Relaxed structures from a DFT study of interstitial H in amorphous In-Ga-Zn oxide (In:Ga:Zn = 4:2:3)

They can include metastable forms and reference structures, such as a clean host or a free molecule. Learned potentials proposed many of the starting structures, and made any amorphous part.

A periodic cell (Ga16HIn32O96Zn24, charge +1), relaxed in HSE06:
169
Lattice="12.9054 0 0 0 12.9054 0 0 0 12.9054" pbc="T T T"
Ga 11.412 6.005 0.032
O 11.156 8.914 0.035
O 11.759 11.989 0.047
O 11.699 4.146 0.09
O 8.6 10.509 0.317
O 0.256 6.636 0.424
H 11 3.629 0.582
O 2.5 4.303 0.596
In 9.024 8.338 0.724
In 0.301 8.774 0.711
In 6.384 10.45 0.725
In 11.269 0.95 0.907
O 6.763 1.058 0.947
O 0.503 1.277 1.026
O 9.898 2.526 0.964
O 5.118 6.304 0.96
O 10.011 6.493 1.101
O 6.969 8.419 1.132
O 3.459 1.833 1.242
Ga 3.206 0.014 1.322
Zn 6.109 2.922 1.282
O 2.344 9.001 1.265
In 10.681 10.681 1.289
O 4.648 11.778 1.414
Zn 1.599 2.864 1.487
O 7.753 3.923 1.466
Zn 3.834 5.058 1.877
Zn 8.033 0.043 1.955
O 9.933 12.501 1.995
O 12.617 10.201 2.105
Ga 8.899 2.996 2.542
In 6.343 6.98 2.487
Zn 0.817 6.173 2.568
O 9.658 9.238 2.562
O 5.038 3.759 2.668
O 6.999 11.3 2.657
O 12.083 5.321 2.804
O 2.698 6.241 2.9
Zn 2.499 8.347 3.033
O 2.537 0.029 3.078
O 11.594 1.655 3.09
Ga 5.324 12.007 3.134
Zn 4.106 2.071 3.232
In 10.16 6.133 3.181
In 0.629 0.861 3.351
O 8.604 1.353 3.415
O 1.197 2.993 3.398
O 8.166 6.616 3.435
O 0.558 7.944 3.545
O 5.51 0.78 3.778
O 9.883 4.042 3.753
In 8.147 9.843 3.792
In 12.011 3.563 3.856
Ga 12.881 10.334 3.875
In 10.302 0.134 4.003
O 6.34 8.665 3.971
O 12.279 12.105 4.088
O 4.192 11.063 4.193
O 5.47 6.004 4.351
O 7.215 3.39 4.545
Zn 7.065 1.489 4.603
Ga 5.506 4.112 4.652
Zn 3.516 6.379 4.728
O 3.251 8.326 4.826
O 3.915 3.073 4.907
O 9.094 11.444 4.891
Ga 2.784 12.199 4.857
Ga 12.481 7.713 5.073
O 11.797 9.436 5.064
O 1.418 10.793 5.139
O 11.043 6.569 5.16
In 7.231 7.102 5.246
In 4.961 9.482 5.303
O 1.387 0.777 5.351
Zn 8.804 4.023 5.443
In 1.99 3.434 5.492
O 8.533 8.758 5.74
O 12.835 3.637 5.763
O 10.93 0.64 5.911
O 2.508 5.435 6.049
In 10.159 10.06 6.225
In 12.726 12.437 6.213
O 6.381 10.799 6.343
O 8.342 5.691 6.38
Zn 7.868 12.059 6.427
O 3.623 12.71 6.404
In 2.131 9.299 6.49
O 7.971 1.128 6.587
O 5.812 4.12 6.639
O 0.694 7.733 6.612
O 10.023 3.246 6.792
In 9.984 6.725 6.988
Ga 9.808 1.456 7.056
O 6.287 7.609 7.06
O 3.984 9.786 7.112
Zn 2.447 1.007 7.329
Ga 1.698 6.313 7.429
O 11.59 11.09 7.43
Zn 4.784 11.559 7.372
Zn 6.974 2.626 7.463
In 11.882 3.846 7.554
O 10.596 8.483 7.635
In 7.29 9.376 7.643
O 2.538 2.981 7.661
O 8.781 10.88 7.74
Zn 4.362 3.612 7.849
In 6.71 5.647 7.917
O 0.776 0.041 7.96
O 0.562 5.168 8.33
O 1.334 9.924 8.445
O 10.845 5.492 8.528
In 12.253 9.303 8.474
O 10.445 0.838 8.689
O 2.781 7.119 8.678
O 5.559 2.159 8.8
O 7.807 3.89 8.782
Zn 10.229 11.58 8.897
O 8.129 6.754 9.136
O 5.485 11.971 9.109
O 3.018 0.598 9.227
O 12.536 2.725 9.24
O 5.211 4.902 9.189
Zn 12.436 0.769 9.262
In 1.962 11.754 9.382
Ga 4.781 0.667 9.584
In 1.599 3.385 9.555
Ga 12.295 6.022 9.703
O 0.022 7.722 9.747
O 6.9 9.483 9.769
In 9.214 5.108 9.963
Zn 3.953 6.113 9.979
In 2.002 8.548 10.075
O 11.154 10.048 10.117
In 6.432 3.417 10.37
O 3.213 10.363 10.42
Ga 7.3 7.761 10.458
Zn 5.232 10.58 10.488
O 9.386 12.19 10.546
In 9.679 1.308 10.612
O 0.41 12.47 10.624
O 10.113 3.398 10.733
O 2.962 4.428 10.707
O 0.177 4.754 10.895
O 10.898 6.367 11.127
O 5.817 6.957 11.14
Zn 10.748 8.377 11.068
Ga 11.898 3.299 11.247
In 8.327 10.614 11.167
O 7.742 1.826 11.295
O 4.9 1.172 11.369
O 1.668 2.134 11.431
O 8.724 8.436 11.446
Zn 12.292 10.936 11.448
O 7.808 4.793 11.517
O 2.944 7.192 11.49
O 11.678 1.504 11.669
O 0.957 9.632 11.775
O 6.555 11.687 11.816
Ga 6.508 0.621 12.112
In 3.554 2.785 12.141
In 1.73 5.604 12.109
Ga 0.857 0.597 12.151
O 5.458 3.652 12.31
O 4.839 9.632 12.423
Zn 6.237 5.481 12.45
Zn 4.607 7.731 12.539
Zn 8.579 3.381 12.641
In 2.845 10.322 12.599
O 2.239 12.307 12.815

A periodic cell (Ga16HIn32O96Zn24, charge +1), relaxed in r2SCAN:
169
Lattice="12.9054 0 0 0 12.9054 0 0 0 12.9054" pbc="T T T"
O 9.45 1.611 0.135
O 11.214 4.016 0.11
Ga 11.348 5.855 0.146
O 11.155 8.848 0.099
O 11.845 11.978 0.072
O 0.218 6.549 0.438
O 8.67 10.442 0.386
O 2.561 4.285 0.602
In 8.994 8.287 0.69
In 0.294 8.708 0.774
In 6.372 10.452 0.76
In 11.312 0.978 0.877
O 6.672 1.08 0.863
O 5.128 6.249 0.907
O 0.545 1.294 1.1
Zn 6.144 2.908 1.128
O 9.829 6.389 1.076
O 6.927 8.4 1.085
O 3.476 1.835 1.328
O 2.332 8.979 1.323
In 10.7 10.663 1.257
Ga 3.157 0.013 1.395
O 4.637 11.82 1.443
Zn 8.355 0.487 1.516
Zn 1.615 2.887 1.49
O 8.088 3.897 1.519
H 8.162 4.866 1.618
Zn 3.884 5.019 1.895
O 9.975 12.456 2.048
O 12.572 10.172 2.167
In 6.219 7.048 2.487
O 5.267 3.784 2.6
Zn 0.813 6.117 2.59
O 7.027 11.231 2.644
O 11.951 5.482 2.707
O 9.649 8.877 2.687
O 2.705 6.187 2.894
O 11.478 1.764 3.016
Zn 2.489 8.333 3.081
Ga 5.43 12.008 3.123
O 2.451 0.002 3.158
Zn 4.209 2.113 3.182
Ga 8.529 3.245 3.201
In 10.12 6.515 3.208
O 1.099 3.147 3.348
In 0.588 0.996 3.403
O 8.546 1.415 3.363
O 8.015 6.357 3.372
O 0.571 7.875 3.562
O 5.511 0.773 3.844
In 11.917 3.713 3.781
In 8.167 9.858 3.781
Ga 12.883 10.444 3.913
In 10.256 0.193 4.007
O 9.847 4.226 3.986
O 6.348 8.639 3.97
O 4.3 10.97 4.138
O 12.292 12.216 4.15
O 5.404 6.01 4.37
O 7.271 3.393 4.601
Zn 7.068 1.37 4.712
Ga 5.483 4.142 4.677
O 3.863 3.174 4.762
Zn 3.448 6.33 4.752
Ga 2.9 12.024 4.757
O 3.236 8.293 4.869
O 9.091 11.46 4.901
Ga 12.486 7.748 5.091
O 11.832 9.493 5.093
O 1.458 10.801 5.111
O 10.977 6.699 5.192
In 7.231 7.081 5.213
In 4.987 9.404 5.37
O 1.174 1.207 5.463
In 1.884 3.396 5.479
O 12.733 3.93 5.696
Zn 8.878 4.077 5.725
O 8.535 8.752 5.744
O 10.822 0.696 5.941
O 2.484 5.403 6.09
In 10.164 10.095 6.247
In 12.66 12.586 6.264
O 3.536 12.711 6.312
O 8.304 5.746 6.446
O 6.364 10.824 6.35
Zn 7.855 12.062 6.449
In 2.111 9.287 6.523
O 7.921 1.141 6.598
O 5.797 4.107 6.614
O 0.648 7.736 6.662
O 9.981 3.218 7.004
O 6.228 7.659 7.008
In 9.962 6.785 7.065
O 3.958 9.843 7.128
Ga 9.768 1.425 7.214
Zn 2.377 1.033 7.26
Zn 4.743 11.622 7.344
Zn 6.934 2.622 7.507
Ga 1.673 6.296 7.459
O 11.585 11.125 7.46
O 2.518 3 7.636
In 11.91 3.855 7.562
O 10.538 8.556 7.706
In 7.293 9.397 7.655
Zn 4.312 3.642 7.847
O 8.772 10.92 7.771
In 6.655 5.693 7.933
O 0.752 0.047 7.992
O 0.572 5.17 8.415
O 10.847 5.511 8.546
In 12.258 9.3 8.495
O 1.338 9.909 8.466
O 2.777 7.145 8.671
O 10.389 0.771 8.814
O 5.48 2.196 8.768
O 7.771 3.938 8.772
Zn 10.249 11.58 8.952
O 3.011 0.62 9.134
O 8.136 6.757 9.12
O 5.462 11.977 9.089
O 12.568 2.672 9.155
O 5.181 4.911 9.186
Zn 12.388 0.749 9.361
In 1.986 11.758 9.359
Ga 4.76 0.686 9.563
In 1.597 3.306 9.576
Ga 12.291 5.984 9.774
O 0 7.702 9.815
O 6.881 9.481 9.776
In 9.231 5.077 9.972
Zn 3.897 6.088 9.963
In 1.993 8.547 10.114
O 11.186 9.997 10.169
In 6.488 3.359 10.377
Ga 7.319 7.766 10.443
O 3.22 10.369 10.443
Zn 5.222 10.579 10.485
O 10.123 3.285 10.629
O 0.446 12.406 10.626
O 2.953 4.418 10.71
O 9.527 12.075 10.686
In 9.565 1.212 10.854
O 7.48 1.541 10.859
O 0.152 4.679 10.973
O 5.853 6.94 11.129
Zn 10.837 8.31 11.099
O 10.88 6.309 11.173
In 8.357 10.558 11.202
O 4.763 1.084 11.388
O 1.735 2.082 11.436
Ga 11.846 3.294 11.361
O 8.756 8.413 11.424
O 2.965 7.171 11.495
Zn 12.319 10.917 11.459
O 7.931 4.691 11.648
O 11.937 1.486 11.666
O 0.96 9.585 11.832
O 6.562 11.611 11.832
Ga 6.424 0.559 12.025
In 3.567 2.762 12.144
In 1.73 5.586 12.124
Ga 0.828 0.594 12.153
O 5.49 3.644 12.293
Zn 6.28 5.478 12.369
Zn 4.623 7.716 12.524
O 4.816 9.614 12.459
In 2.833 10.327 12.64
Zn 9.255 3.572 12.704
O 2.201 12.304 12.881

A periodic cell (Ga16HIn32O96Zn24, charge +1), relaxed in HSE06:
169
Lattice="12.9054 0 0 0 12.9054 0 0 0 12.9054" pbc="T T T"
O 9.484 1.607 0.117
O 11.188 4.064 0.086
Ga 11.34 5.897 0.105
O 11.147 8.867 0.094
O 11.764 11.943 0.074
O 0.208 6.561 0.44
O 8.616 10.478 0.357
O 2.548 4.288 0.597
In 8.995 8.328 0.72
O 6.691 1.092 0.845
In 0.273 8.729 0.776
In 6.367 10.456 0.761
In 11.331 0.938 0.863
O 5.158 6.26 0.931
O 0.551 1.279 1.087
Zn 6.132 2.906 1.118
O 9.88 6.451 1.119
O 6.937 8.41 1.11
O 3.474 1.838 1.326
O 2.305 8.985 1.312
In 10.662 10.656 1.31
Ga 3.151 0.017 1.39
O 4.639 11.849 1.441
Zn 8.374 0.504 1.502
Zn 1.629 2.871 1.506
O 8.095 3.895 1.538
H 8.149 4.859 1.636
Zn 3.894 5.028 1.884
O 9.983 12.481 2.059
O 12.578 10.19 2.171
In 6.244 7.061 2.504
O 5.269 3.779 2.601
Zn 0.814 6.105 2.573
O 9.648 9.111 2.619
O 7 11.232 2.646
O 11.99 5.383 2.742
O 2.712 6.18 2.895
O 11.508 1.737 3.022
Zn 2.469 8.313 3.067
Ga 5.421 12.029 3.113
Zn 4.219 2.122 3.192
Ga 8.525 3.227 3.209
In 10.152 6.318 3.227
O 2.446 12.899 3.155
In 0.599 0.972 3.42
O 8.551 1.411 3.373
O 1.129 3.098 3.371
O 8.058 6.405 3.381
O 0.552 7.848 3.532
In 11.955 3.643 3.821
In 8.153 9.901 3.786
O 5.515 0.781 3.852
Ga 12.877 10.448 3.915
In 10.263 0.191 4.011
O 9.862 4.185 3.991
O 6.354 8.64 3.982
O 4.303 10.985 4.126
O 12.296 12.214 4.182
O 5.439 6.011 4.372
O 7.279 3.397 4.605
Zn 7.076 1.371 4.718
Ga 5.493 4.15 4.688
Zn 3.459 6.33 4.748
O 3.876 3.189 4.773
O 3.247 8.292 4.848
Ga 2.89 12.008 4.751
O 9.093 11.483 4.917
Ga 12.486 7.746 5.068
O 11.833 9.483 5.082
O 1.474 10.765 5.08
O 10.985 6.686 5.175
In 7.259 7.107 5.224
In 4.976 9.424 5.335
O 1.163 1.199 5.479
In 1.905 3.385 5.499
O 12.754 3.898 5.72
Zn 8.871 4.077 5.739
O 8.531 8.786 5.71
O 10.818 0.724 5.935
O 2.501 5.393 6.096
In 10.164 10.081 6.23
In 12.631 12.611 6.283
O 3.518 12.691 6.305
O 8.33 5.763 6.447
O 6.355 10.818 6.354
In 2.112 9.278 6.503
Zn 7.863 12.047 6.464
O 7.922 1.137 6.612
O 5.818 4.106 6.622
O 0.677 7.721 6.617
O 9.993 3.222 7.005
O 6.279 7.639 7.033
In 10.003 6.761 7.058
O 3.958 9.817 7.095
Ga 9.768 1.433 7.219
Zn 2.361 1.009 7.27
Zn 4.725 11.604 7.343
Ga 1.677 6.295 7.45
O 11.568 11.122 7.436
Zn 6.923 2.606 7.529
In 11.916 3.85 7.571
O 2.529 2.988 7.653
O 10.573 8.535 7.663
In 7.272 9.401 7.653
O 8.77 10.882 7.763
Zn 4.326 3.646 7.854
In 6.677 5.685 7.942
O 0.729 0.03 8.005
O 0.568 5.177 8.409
O 1.331 9.901 8.448
O 10.849 5.5 8.548
In 12.251 9.319 8.492
O 2.767 7.141 8.674
O 10.391 0.774 8.814
O 5.471 2.192 8.786
O 7.77 3.928 8.781
Zn 10.23 11.571 8.941
O 3.01 0.559 9.121
O 12.585 2.682 9.147
O 5.448 11.976 9.086
O 5.196 4.918 9.189
O 8.137 6.729 9.158
Zn 12.392 0.765 9.381
In 1.957 11.736 9.368
Ga 4.745 0.678 9.566
In 1.592 3.337 9.57
Ga 12.288 5.997 9.767
O 0.001 7.708 9.779
O 6.88 9.475 9.772
In 9.229 5.06 9.973
Zn 3.891 6.088 9.958
In 1.979 8.536 10.108
O 11.187 10.014 10.15
In 6.488 3.357 10.38
O 3.198 10.349 10.442
Ga 7.323 7.769 10.451
Zn 5.203 10.582 10.485
O 10.127 3.271 10.618
O 9.46 12.085 10.645
O 0.449 12.409 10.646
O 2.937 4.431 10.71
In 9.547 1.208 10.846
O 7.474 1.55 10.869
O 0.141 4.697 10.975
O 5.857 6.952 11.144
Zn 10.797 8.345 11.104
O 10.875 6.335 11.156
In 8.317 10.573 11.203
O 4.757 1.108 11.38
O 1.768 2.09 11.408
Ga 11.835 3.306 11.372
O 8.739 8.432 11.445
O 2.948 7.168 11.498
Zn 12.313 10.915 11.477
O 7.935 4.676 11.647
O 11.971 1.504 11.673
O 0.95 9.577 11.827
O 6.519 11.618 11.825
Ga 6.407 0.561 12.02
Ga 0.865 0.623 12.137
In 3.567 2.784 12.14
In 1.72 5.591 12.128
O 5.483 3.655 12.283
Zn 6.284 5.486 12.365
Zn 4.617 7.717 12.528
O 4.795 9.619 12.489
In 2.812 10.317 12.634
Zn 9.256 3.562 12.704
O 2.206 12.299 12.877

A periodic cell (Ga16HIn32O96Zn24, charge -1), relaxed in r2SCAN:
169
Lattice="12.9054 0 0 0 12.9054 0 0 0 12.9054" pbc="T T T"
O 2.118 12.251 0.02
O 9.4 1.609 0.122
O 11.135 4.036 0.061
Ga 11.366 5.866 0.062
O 11.191 8.973 0.054
O 11.859 12.032 0.087
O 8.636 10.507 0.328
O 0.23 6.532 0.45
O 2.537 4.286 0.633
In 9.068 8.365 0.725
In 6.405 10.416 0.716
In 0.293 8.692 0.803
O 6.615 1.014 0.857
In 11.238 1.026 0.911
O 5.156 6.243 0.917
Zn 6.28 2.929 1.144
O 9.997 6.525 1.12
O 6.997 8.384 1.085
O 0.471 1.284 1.172
O 3.378 1.802 1.335
O 2.35 8.919 1.324
In 10.699 10.736 1.318
O 4.517 11.698 1.372
Ga 3.098 12.887 1.407
Zn 1.555 2.882 1.493
O 8.002 3.8 1.541
Zn 8.27 0.482 1.603
Zn 3.897 5.036 1.893
O 9.941 12.529 2.088
O 12.637 10.216 2.153
In 6.311 7.009 2.469
O 5.246 3.796 2.582
Zn 0.819 6.045 2.564
O 9.682 9.246 2.605
O 6.982 11.255 2.596
O 12.014 5.294 2.74
O 2.705 6.161 2.92
Ga 5.355 11.986 3.025
O 11.427 1.743 3.065
Zn 4.162 2.187 3.115
Zn 2.481 8.283 3.083
O 2.363 12.795 3.137
Ga 8.43 3.219 3.175
In 10.147 6.174 3.203
In 0.547 0.942 3.401
O 1.104 3.076 3.38
O 8.117 6.507 3.409
O 8.395 1.366 3.521
O 0.546 7.82 3.496
O 5.389 0.783 3.589
In 8.148 9.939 3.79
In 11.918 3.605 3.909
Ga 12.869 10.453 3.911
O 9.823 4.12 4.018
O 6.37 8.667 3.953
In 10.18 0.239 4.091
O 4.299 10.982 4.153
O 12.236 12.195 4.16
O 5.44 6.054 4.325
O 7.248 3.463 4.618
O 3.86 3.213 4.733
Ga 5.48 4.184 4.668
Zn 6.776 1.421 4.77
Zn 3.486 6.337 4.761
Ga 2.875 12.02 4.756
O 3.241 8.298 4.865
Ga 12.485 7.733 5.043
O 9.086 11.489 4.966
O 11.821 9.466 5.057
O 1.436 10.794 5.135
O 11.014 6.635 5.155
In 7.275 7.11 5.222
O 1.205 1.139 5.446
In 5.012 9.404 5.353
In 1.918 3.405 5.464
O 8.541 8.786 5.735
O 12.796 3.902 5.759
Zn 8.843 3.982 5.795
O 10.929 0.775 5.972
O 2.514 5.422 6.104
H 5.926 1.433 6.169
In 10.171 10.084 6.244
In 12.684 12.559 6.266
O 3.506 12.666 6.334
O 8.339 5.734 6.431
O 6.404 10.845 6.37
In 2.136 9.291 6.534
O 5.733 4.229 6.594
O 0.661 7.755 6.616
Zn 7.886 12.123 6.556
O 8.168 1.06 6.979
O 10.101 3.258 7.033
In 10.026 6.725 7.037
O 6.242 7.664 6.994
O 3.996 9.828 7.117
Zn 2.376 1.027 7.208
Ga 9.915 1.46 7.327
Zn 4.788 11.621 7.299
Zn 6.782 2.432 7.405
Ga 1.664 6.316 7.45
O 11.603 11.109 7.438
O 2.538 2.984 7.582
In 7.315 9.379 7.649
In 12.01 3.857 7.651
O 10.594 8.512 7.661
Zn 4.301 3.717 7.816
O 8.805 10.863 7.819
In 6.672 5.673 7.916
O 0.801 0.01 7.997
O 0.539 5.256 8.408
In 12.28 9.306 8.48
O 1.366 9.92 8.478
O 10.85 5.514 8.572
O 7.732 3.895 8.704
O 2.764 7.173 8.667
O 5.394 2.252 8.823
O 10.541 0.737 8.895
Zn 10.272 11.581 8.972
O 8.139 6.742 9.121
O 5.279 12.019 9.101
O 2.888 0.818 9.245
O 12.713 2.639 9.205
O 5.173 4.95 9.189
Zn 12.43 0.712 9.402
In 2.008 11.786 9.393
Ga 4.682 0.75 9.602
In 1.813 2.884 9.631
Ga 12.294 6.014 9.782
O 0 7.74 9.833
O 6.858 9.466 9.77
In 9.216 5.011 9.921
Zn 3.822 6.027 9.934
In 1.992 8.555 10.143
O 11.207 10.033 10.145
In 6.487 3.373 10.355
O 10.191 3.247 10.466
Ga 7.346 7.752 10.456
O 3.214 10.395 10.473
Zn 5.209 10.578 10.484
O 2.938 4.299 10.7
O 9.476 12.103 10.668
O 0.449 12.379 10.656
O 7.449 1.528 10.832
In 9.55 1.24 10.872
O 0.091 4.728 11.015
Zn 10.825 8.349 11.083
O 10.867 6.366 11.161
O 5.927 6.904 11.185
In 8.332 10.568 11.162
Ga 11.834 3.294 11.332
O 4.721 1.047 11.434
O 8.774 8.44 11.423
O 2.968 7.102 11.468
Zn 12.324 10.873 11.516
O 1.729 2.022 11.617
O 7.964 4.641 11.616
O 11.928 1.5 11.712
O 6.508 11.596 11.781
O 0.994 9.571 11.864
Ga 6.415 0.548 12.012
In 1.717 5.519 12.091
Ga 0.735 0.528 12.246
In 3.598 2.74 12.242
O 5.511 3.627 12.298
Zn 6.362 5.439 12.429
O 4.832 9.55 12.444
Zn 4.638 7.655 12.5
In 2.875 10.315 12.706
Zn 9.172 3.618 12.902

A periodic cell (Ga16HIn32O96Zn24, charge -1), relaxed in HSE06:
169
Lattice="12.9054 0 0 0 12.9054 0 0 0 12.9054" pbc="T T T"
Zn 9.176 3.617 0.002
O 2.117 12.244 0.026
O 9.446 1.607 0.111
O 11.126 4.075 0.06
Ga 11.358 5.901 0.056
O 11.183 8.981 0.057
O 11.821 12.019 0.08
O 8.616 10.512 0.327
O 0.226 6.546 0.449
O 2.531 4.29 0.621
In 9.062 8.381 0.733
In 6.394 10.406 0.724
O 6.638 1.023 0.847
In 0.279 8.711 0.797
In 11.266 1.002 0.907
O 5.177 6.256 0.937
Zn 6.281 2.936 1.146
O 10.009 6.557 1.14
O 7.003 8.388 1.107
O 0.483 1.272 1.173
O 3.38 1.804 1.333
O 2.319 8.945 1.321
In 10.684 10.739 1.319
O 4.518 11.725 1.375
Ga 3.09 12.891 1.411
Zn 1.573 2.874 1.508
Zn 8.309 0.532 1.584
O 8.015 3.777 1.554
Zn 3.901 5.05 1.886
O 9.957 12.54 2.091
O 12.612 10.214 2.156
Zn 0.803 6.062 2.548
In 6.331 7.011 2.485
O 5.241 3.794 2.581
O 9.661 9.277 2.594
O 6.953 11.215 2.606
O 12.011 5.281 2.76
O 2.698 6.165 2.912
Ga 5.356 11.999 3.016
O 11.448 1.738 3.071
Zn 4.171 2.191 3.125
Zn 2.463 8.275 3.072
O 2.363 12.813 3.145
Ga 8.436 3.219 3.193
In 10.148 6.154 3.208
In 0.551 0.945 3.418
O 1.112 3.064 3.391
O 8.127 6.51 3.429
O 8.417 1.372 3.524
O 0.532 7.82 3.49
O 5.4 0.788 3.587
In 8.143 9.938 3.795
In 11.93 3.595 3.912
Ga 12.858 10.459 3.909
O 9.833 4.112 4.025
O 6.375 8.653 3.972
In 10.186 0.235 4.087
O 4.299 10.996 4.142
O 12.246 12.201 4.176
O 5.451 6.051 4.33
O 7.253 3.462 4.626
O 3.861 3.231 4.738
Ga 5.486 4.189 4.682
Ga 2.867 12.007 4.75
Zn 6.781 1.428 4.763
Zn 3.482 6.342 4.752
O 3.251 8.304 4.846
Ga 12.48 7.741 5.038
O 11.812 9.467 5.045
O 9.093 11.484 4.96
O 1.446 10.768 5.103
O 11.014 6.639 5.154
In 7.284 7.112 5.239
In 5.003 9.422 5.318
O 1.187 1.139 5.459
In 1.924 3.412 5.474
O 8.533 8.799 5.721
O 12.8 3.879 5.76
Zn 8.861 3.996 5.802
O 10.914 0.768 5.969
O 2.504 5.426 6.098
H 5.929 1.408 6.176
In 10.169 10.069 6.236
O 3.489 12.646 6.328
In 12.661 12.574 6.275
O 8.359 5.744 6.445
O 6.398 10.837 6.373
In 2.137 9.294 6.514
O 5.748 4.231 6.603
O 0.681 7.762 6.587
Zn 7.904 12.104 6.555
O 8.175 1.046 6.987
O 10.117 3.25 7.04
In 10.052 6.711 7.04
O 6.284 7.64 7.025
O 3.997 9.807 7.084
Zn 2.361 1.012 7.202
Ga 9.915 1.457 7.331
Zn 4.777 11.606 7.294
Zn 6.782 2.404 7.422
Ga 1.653 6.323 7.438
O 11.593 11.102 7.418
O 2.554 2.975 7.584
In 12.019 3.858 7.65
O 10.625 8.497 7.632
In 7.299 9.38 7.643
Zn 4.321 3.708 7.822
O 8.805 10.83 7.808
In 6.686 5.661 7.93
O 0.79 12.891 7.997
O 0.506 5.285 8.384
In 12.278 9.323 8.477
O 1.365 9.917 8.464
O 10.836 5.503 8.582
O 7.73 3.883 8.717
O 2.748 7.163 8.668
O 5.396 2.241 8.84
O 10.543 0.733 8.898
Zn 10.255 11.572 8.965
O 5.248 12.014 9.103
O 2.878 0.797 9.239
O 12.746 2.639 9.171
O 5.186 4.949 9.2
O 8.139 6.712 9.155
Zn 12.434 0.726 9.405
In 1.992 11.774 9.393
Ga 4.666 0.745 9.607
In 1.829 2.859 9.624
Ga 12.283 6.025 9.778
O 12.903 7.748 9.808
O 6.861 9.463 9.763
In 9.21 4.983 9.919
Zn 3.798 6.007 9.918
In 1.981 8.545 10.134
O 11.216 10.049 10.133
In 6.49 3.362 10.36
O 10.199 3.233 10.476
Ga 7.356 7.758 10.455
O 3.193 10.382 10.47
Zn 5.197 10.575 10.484
O 9.428 12.107 10.642
O 2.92 4.291 10.689
O 0.459 12.392 10.663
O 7.45 1.528 10.848
In 9.541 1.234 10.868
O 0.081 4.739 11.011
Zn 10.811 8.374 11.086
O 10.876 6.389 11.161
O 5.947 6.924 11.208
In 8.309 10.579 11.176
O 4.724 1.062 11.43
Ga 11.825 3.312 11.361
O 8.766 8.465 11.429
O 2.952 7.091 11.465
Zn 12.333 10.885 11.514
O 1.767 2.019 11.605
O 7.966 4.623 11.612
O 11.971 1.524 11.727
O 6.49 11.591 11.792
O 0.986 9.564 11.856
Ga 6.406 0.544 12.015
In 1.707 5.512 12.083
Ga 0.767 0.552 12.237
In 3.606 2.753 12.246
O 5.51 3.632 12.291
Zn 6.363 5.445 12.42
Zn 4.634 7.653 12.497
O 4.809 9.556 12.468
In 2.854 10.31 12.696
